Relaxed crystal structures

SrBi2O(BO3)2 (P63/m), relaxed in r2SCAN+rVV10:
{"group": "P6_3/m", "cell": {"a": 9.117, "c": 12.777}, "sites": [["Sr", "6h", 0.0471, 0.3721, 0.25], ["Bi", "12i", 0.0306, 0.3438, 0.5877], ["B", "4e", 0, 0, 0.1162], ["B", "4f", "1/3", "2/3", 0.0801], ["B", "4f", "1/3", "2/3", 0.6337], ["O", "6h", 0.038, 0.6627, 0.25], ["O", "12i", 0.0295, 0.8663, 0.6153], ["O", "12i", 0.175, 0.5225, 0.0808], ["O", "12i", 0.2023, 0.699, 0.6313]]}

SrSb2O(BO3)2 (P63/m), relaxed in r2SCAN+rVV10:
{"group": "P6_3/m", "cell": {"a": 9.069, "c": 13.135}, "sites": [["Sr", "6h", -0.0298, 0.3441, 0.25], ["Sb", "12i", -0.0342, 0.2965, 0.6021], ["B", "4e", 0, 0, 0.1318], ["B", "4f", "1/3", "2/3", 0.1165], ["B", "4f", "1/3", "2/3", 0.6291], ["O", "6h", 0.0879, 0.7391, 0.25], ["O", "12i", 0.0551, 0.8836, 0.6303], ["O", "12i", 0.1616, 0.5484, 0.1154], ["O", "12i", 0.3301, 0.8157, 0.638]]}

BaBi2O(BO3)2 (P63/m), relaxed in r2SCAN+rVV10:
{"group": "P6_3/m", "cell": {"a": 9.302, "c": 13.131}, "sites": [["Ba", "6h", 0.0514, 0.368, 0.25], ["Bi", "12i", 0.0379, 0.3522, 0.5878], ["B", "4e", 0, 0, 0.1076], ["B", "4f", "1/3", "2/3", 0.0731], ["B", "4f", "1/3", "2/3", 0.6317], ["O", "6h", 0.0197, 0.6541, 0.25], ["O", "12i", 0.0441, 0.879, 0.6078], ["O", "12i", 0.1815, 0.5207, 0.0743], ["O", "12i", 0.205, 0.6986, 0.6291]]}

CaBi2O(BO3)2 (P63/m), relaxed in r2SCAN+rVV10:
{"group": "P6_3/m", "cell": {"a": 8.944, "c": 12.561}, "sites": [["Ca", "6h", 0.0443, 0.373, 0.25], ["Bi", "12i", 0.0251, 0.3396, 0.5885], ["B", "4e", 0, 0, 0.124], ["B", "4f", "1/3", "2/3", 0.0876], ["B", "4f", "1/3", "2/3", 0.6356], ["O", "6h", 0.0493, 0.6665, 0.25], ["O", "12i", 0.0185, 0.8569, 0.6221], ["O", "12i", 0.1718, 0.5208, 0.0878], ["O", "12i", 0.1961, 0.6939, 0.633]]}

BaSb2O(BO3)2 (P63/m), relaxed in r2SCAN+rVV10:
{"group": "P6_3/m", "cell": {"a": 9.396, "c": 12.775}, "sites": [["Ba", "6h", 0.0523, 0.3745, 0.25], ["Sb", "12i", 0.0388, 0.3457, 0.5935], ["B", "4e", 0, 0, 0.1165], ["B", "4f", "1/3", "2/3", 0.0771], ["B", "4f", "1/3", "2/3", 0.6311], ["O", "6h", 0.0193, 0.6588, 0.25], ["O", "12i", 0.0609, 0.8936, 0.6174], ["O", "12i", 0.1797, 0.5261, 0.078], ["O", "12i", 0.2243, 0.7233, 0.6322]]}

BaSb2O(BO3)2 (P63/m), relaxed in r2SCAN+rVV10:
{"group": "P6_3/m", "cell": {"a": 9.231, "c": 13.376}, "sites": [["Ba", "6h", -0.0324, 0.3426, 0.25], ["Sb", "12i", -0.0315, 0.2995, 0.6016], ["B", "4e", 0, 0, 0.1244], ["B", "4f", "1/3", "2/3", 0.112], ["B", "4f", "1/3", "2/3", 0.6202], ["O", "6h", 0.0693, 0.7238, 0.25], ["O", "12i", 0.0581, 0.8888, 0.6239], ["O", "12i", 0.1638, 0.5536, 0.1116], ["O", "12i", 0.3282, 0.8125, 0.6285]]}

BaBi2O(BO3)2 (P63/m), relaxed in r2SCAN+rVV10:
{"group": "P6_3/m", "cell": {"a": 9.257, "c": 13.465}, "sites": [["Ba", "6h", -0.0452, 0.3334, 0.25], ["Bi", "12i", -0.0474, 0.2877, 0.5953], ["B", "4e", 0, 0, 0.1102], ["B", "4f", "1/3", "2/3", 0.1096], ["B", "4f", "1/3", "2/3", 0.621], ["O", "6h", 0.0719, 0.7374, 0.25], ["O", "12i", 0.0346, 0.8715, 0.6089], ["O", "12i", 0.1703, 0.5377, 0.1085], ["O", "12i", 0.3293, 0.8124, 0.6281]]}
